Relaxed surfaces of Ge2Zr2TeSb (P4mm)

Miller indices refer to the conventional cell with roughly a = 3.8 Å, c = 8.7 Å. A slab's termination, or an adsorbate's site, needn't be the most stable one. Unless it was free, the lattice is the bulk crystal's, which may come from another functional.

A (001) slab (4 Ge, 2 Sb, 2 Te and 4 Zr atoms), relaxed in r2SCAN with the first 4 atoms held:
12
Lattice="3.8609 0 0 0 3.8609 0 0 0 30.2339" pbc="T T F"
Zr 0 0 12.914
Te 1.93 1.93 14.085
Sb 0 0 16.149
Zr 1.93 1.93 17.235
Sb 0 0 7.533
Zr 1.93 1.93 8.587
Ge 1.93 0 10.776
Ge 0 1.93 10.776
Ge 1.93 0 19.402
Ge 0 1.93 19.402
Zr 0 0 21.555
Te 1.93 1.93 22.83

A (110) slab (20 Ge, 10 Sb, 10 Te and 20 Zr atoms), relaxed in r2SCAN with the first 16 atoms held:
60
Lattice="8.6489 0 0 0 10.9204 0 0 0 28.6505" pbc="T T F"
Ge 8.623 1.365 12.96
Ge 8.623 4.095 12.96
Ge 8.623 6.825 12.96
Ge 8.623 9.555 12.96
Te 3.298 0 14.325
Zr 6.448 0 14.325
Zr 2.127 2.73 14.325
Sb 5.362 2.73 14.325
Te 3.298 5.46 14.325
Zr 6.448 5.46 14.325
Zr 2.127 8.19 14.325
Sb 5.362 8.19 14.325
Ge 8.623 1.365 15.69
Ge 8.623 4.095 15.69
Ge 8.623 6.825 15.69
Ge 8.623 9.555 15.69
Ge 8.446 1.37 7.823
Ge 8.445 4.088 7.821
Sb 5.888 2.731 8.346
Te 3.129 0.02 8.623
Te 3.127 5.443 8.62
Sb 5.408 8.191 8.633
Zr 1.969 2.73 8.96
Zr 6.363 5.498 9.012
Zr 6.36 10.885 9.005
Zr 2.225 8.191 9.089
Ge 8.613 6.856 10.2
Ge 8.612 9.528 10.212
Ge 8.603 1.351 10.345
Ge 8.605 4.109 10.345
Te 3.309 2.73 11.534
Sb 5.322 0.001 11.614
Zr 6.414 2.729 11.583
Zr 2.149 5.469 11.58
Sb 5.31 5.458 11.615
Te 3.339 8.191 11.633
Zr 6.437 8.191 11.6
Zr 2.149 10.912 11.577
Sb 5.3 5.46 17.043
Sb 5.31 10.918 17.047
Zr 2.149 0 17.055
Te 3.331 2.724 17.08
Zr 6.437 2.737 17.068
Zr 2.156 5.461 17.072
Te 3.329 8.198 17.086
Zr 6.435 8.182 17.069
Ge 8.602 4.098 18.314
Ge 8.603 6.821 18.318
Ge 8.605 1.401 18.421
Ge 8.608 9.516 18.394
Zr 6.463 -0.001 19.577
Zr 2.049 2.75 19.625
Zr 2.045 8.167 19.626
Zr 6.366 5.461 19.655
Te 3.154 0.001 20
Te 3.119 5.462 20.01
Sb 5.812 2.701 20.302
Sb 5.827 8.217 20.298
Ge 8.389 3.82 20.83
Ge 8.397 7.115 20.846

A (101) slab (8 Ge, 4 Sb, 4 Te and 8 Zr atoms), relaxed in r2SCAN with the first 10 atoms held:
24
Lattice="3.8609 0 0 0 9.4716 0 0 0 28.1809" pbc="T T F"
Ge 1.93 6.301 11.433
Zr 1.93 3.528 12.31
Zr 0 8.266 12.311
Ge 0 5.514 13.196
Sb 0 1.749 13.63
Te 1.93 8.549 14.551
Ge 1.93 4.727 14.959
Zr 1.93 1.954 15.835
Zr 0 6.693 15.837
Ge 0 3.94 16.722
Te 1.93 2.298 7.403
Ge 1.93 7.769 7.935
Zr 0 0.465 8.77
Zr 1.93 5.101 8.888
Ge 0 7.143 9.572
Sb 0 3.306 10.068
Te 1.93 0.65 11.003
Sb 0 0.173 17.199
Te 1.93 6.973 18.142
Ge 1.93 3.095 18.586
Zr 0 5.088 19.279
Zr 1.93 0.323 19.38
Ge 0 2.438 20.205
Sb 0 7.775 20.744

A (111) slab (10 Ge, 5 Sb, 5 Te and 10 Zr atoms), relaxed in r2SCAN with the first 8 atoms held:
30
Lattice="5.4602 0 0 2.7301 9.0696 0 0 0 26.7146" pbc="T T F"
Zr 5.46 5.328 11.404
Zr 5.46 0.385 12.707
Te 2.73 1.502 13.059
Ge 4.095 6.991 13.361
Ge 6.825 6.991 13.361
Sb 5.46 3.47 13.681
Zr 2.73 4.506 14.008
Zr 5.46 8.633 15.31
Te 2.73 2.865 7.549
Zr 5.46 1.728 7.721
Sb 5.46 5.62 8.162
Ge 4.109 8.47 8.234
Ge 6.812 8.47 8.234
Zr 2.73 6.03 8.917
Zr 2.73 1.157 10.143
Te 5.46 2.338 10.415
Ge 4.087 7.787 10.783
Ge 6.833 7.787 10.783
Sb 2.73 4.21 11.062
Te 5.46 0.68 15.73
Ge 4.067 6.158 15.946
Ge 6.853 6.158 15.946
Sb 2.73 2.625 16.241
Zr 5.46 3.701 16.567
Zr 2.73 7.79 17.867
Ge 4.126 5.406 18.494
Ge 6.794 5.406 18.494
Te 5.46 8.93 18.488
Zr 2.73 2.94 18.975
Sb 5.46 2.763 19.57

A (223) slab (18 Ge, 9 Sb, 9 Te and 18 Zr atoms), relaxed in r2SCAN with the first 18 atoms held:
54
Lattice="5.4602 0 0 2.7301 19.1389 0 0 0 25.4853" pbc="T T F"
Zr 5.46 9.74 11.201
Sb 2.73 3.678 11.352
Ge 1.365 7.21 11.514
Ge 4.095 7.21 11.514
Te 2.73 10.798 11.702
Zr 5.46 4.66 11.817
Zr 2.73 18.725 12.435
Sb 5.46 12.663 12.586
Ge 4.095 16.195 12.747
Ge 6.825 16.195 12.747
Te 2.73 0.644 12.936
Zr 2.73 13.645 13.05
Zr 2.73 8.571 13.669
Sb 5.46 2.51 13.819
Ge 1.365 6.041 13.981
Ge 4.095 6.041 13.981
Te 5.46 9.63 14.17
Zr 2.73 3.491 14.284
Sb 5.46 15.632 7.434
Zr 5.46 1.765 7.723
Te 2.73 2.843 7.706
Ge 4.117 18.464 7.911
Ge 6.803 18.464 7.91
Zr 2.73 16.01 8.268
Sb 5.46 4.99 8.699
Te 5.46 11.75 8.777
Zr 2.73 10.728 8.936
Ge 1.373 8.247 9.133
Ge 4.087 8.247 9.134
Zr 2.73 5.713 9.407
Zr 2.73 0.765 10.017
Sb 2.73 13.709 9.96
Ge 4.094 17.377 10.323
Ge 6.827 17.377 10.323
Te 5.46 1.856 10.476
Zr 5.46 14.801 10.506
Zr 5.46 17.578 14.893
Sb 2.73 11.492 15.019
Ge 4.081 15.055 15.163
Ge 6.84 15.055 15.162
Zr 5.46 12.544 15.485
Te 2.73 18.707 15.477
Zr 5.46 7.425 16.063
Ge 1.361 4.961 16.369
Ge 4.099 4.96 16.369
Zr 5.46 2.466 16.581
Te 2.73 8.462 16.863
Sb 2.73 1.778 17.095
Zr 2.73 16.406 17.25
Ge 4.109 13.996 17.602
Ge 6.811 13.996 17.602
Zr 2.73 11.474 17.77
Te 5.46 17.678 17.862
Sb 5.46 11.237 18.36

A (110) slab (10 Ge, 5 Sb, 5 Te and 10 Zr atoms), relaxed in r2SCAN:
30
Lattice="5.4602 0 0 0 8.6489 0 0 0 28.6505" pbc="T T F"
Ge 1.699 8.359 7.882
Sb 2.748 5.774 8.408
Te 5.396 3.123 8.627
Zr 2.688 2.062 9.017
Zr 0.021 6.431 9.007
Ge 4.049 8.61 10.264
Ge 1.289 8.634 10.36
Zr 5.432 2.175 11.585
Te 2.705 3.344 11.564
Sb 5.447 5.324 11.598
Zr 2.711 6.451 11.578
Ge 4.08 8.646 12.942
Ge 1.35 8.643 13.005
Zr 2.701 2.163 14.325
Te 5.438 3.329 14.325
Sb 2.715 5.379 14.325
Zr 5.454 6.474 14.325
Ge 1.35 8.643 15.645
Ge 4.08 8.646 15.708
Zr 5.432 2.175 17.066
Te 2.705 3.344 17.086
Sb 5.447 5.324 17.053
Zr 2.711 6.451 17.072
Ge 1.289 8.634 18.29
Ge 4.049 8.61 18.386
Zr 2.688 2.062 19.634
Zr 0.021 6.431 19.644
Te 5.396 3.123 20.024
Sb 2.748 5.774 20.242
Ge 1.699 8.359 20.768

A (110) slab (10 Ge, 5 Sb, 5 Te and 10 Zr atoms), relaxed in r2SCAN with the first 12 atoms held:
30
Lattice="5.4602 0 0 0 8.6489 0 0 0 27.2854" pbc="T T F"
Zr 0 2.127 11.595
Te 2.73 3.298 11.595
Sb 0 5.362 11.595
Zr 2.73 6.448 11.595
Ge 1.365 8.623 12.96
Ge 4.095 8.623 12.96
Zr 2.73 2.127 14.325
Te 0 3.298 14.325
Sb 2.73 5.362 14.325
Zr 0 6.448 14.325
Ge 1.365 8.623 15.69
Ge 4.095 8.623 15.69
Ge 1.385 8.543 7.763
Ge 4.075 8.543 7.763
Sb 2.73 5.9 8.307
Te 0 3.213 8.707
Zr 2.73 2.031 8.958
Zr 0 6.434 8.981
Ge 1.373 8.616 10.322
Ge 4.088 8.616 10.322
Zr 0 2.147 17.038
Te 2.73 3.338 17.015
Sb 0 5.305 17.012
Zr 2.73 6.439 17.055
Ge 1.365 8.623 18.484
Ge 4.095 8.623 18.484
Zr 2.73 2.188 19.531
Zr 0 6.348 19.561
Te 0 3.148 19.995
Sb 2.73 5.466 20.024

A (112) slab (10 Ge, 5 Sb, 5 Te and 10 Zr atoms), relaxed in r2SCAN with the first 8 atoms held:
30
Lattice="5.4602 0 0 0 10.2283 0 0 0 25.4409" pbc="T T F"
Te 2.73 10.102 11.015
Sb 0 1.619 12.117
Zr 2.73 2.538 12.697
Ge 1.365 5.106 12.704
Ge 4.095 5.106 12.704
Zr 2.73 7.655 12.699
Te 0 8.645 13.324
Sb 2.73 0.162 14.426
Sb 0 5.184 7.357
Zr 2.73 5.462 8.228
Ge 1.348 7.931 8.179
Ge 4.112 7.931 8.179
Zr 2.73 0.164 8.26
Te 0 1.252 8.316
Sb 2.73 2.977 9.618
Zr 0 3.989 10.311
Ge 1.367 6.566 10.441
Ge 4.093 6.566 10.441
Zr 0 9.122 10.426
Zr 0 1.099 14.999
Ge 1.37 3.651 14.988
Ge 4.09 3.651 14.988
Zr 0 6.202 15.008
Te 2.73 7.257 15.723
Zr 2.73 4.749 17.208
Zr 2.73 10.016 17.164
Ge 1.387 2.291 17.275
Ge 4.073 2.291 17.275
Sb 0 9.316 17.617
Te 0 5.943 17.962
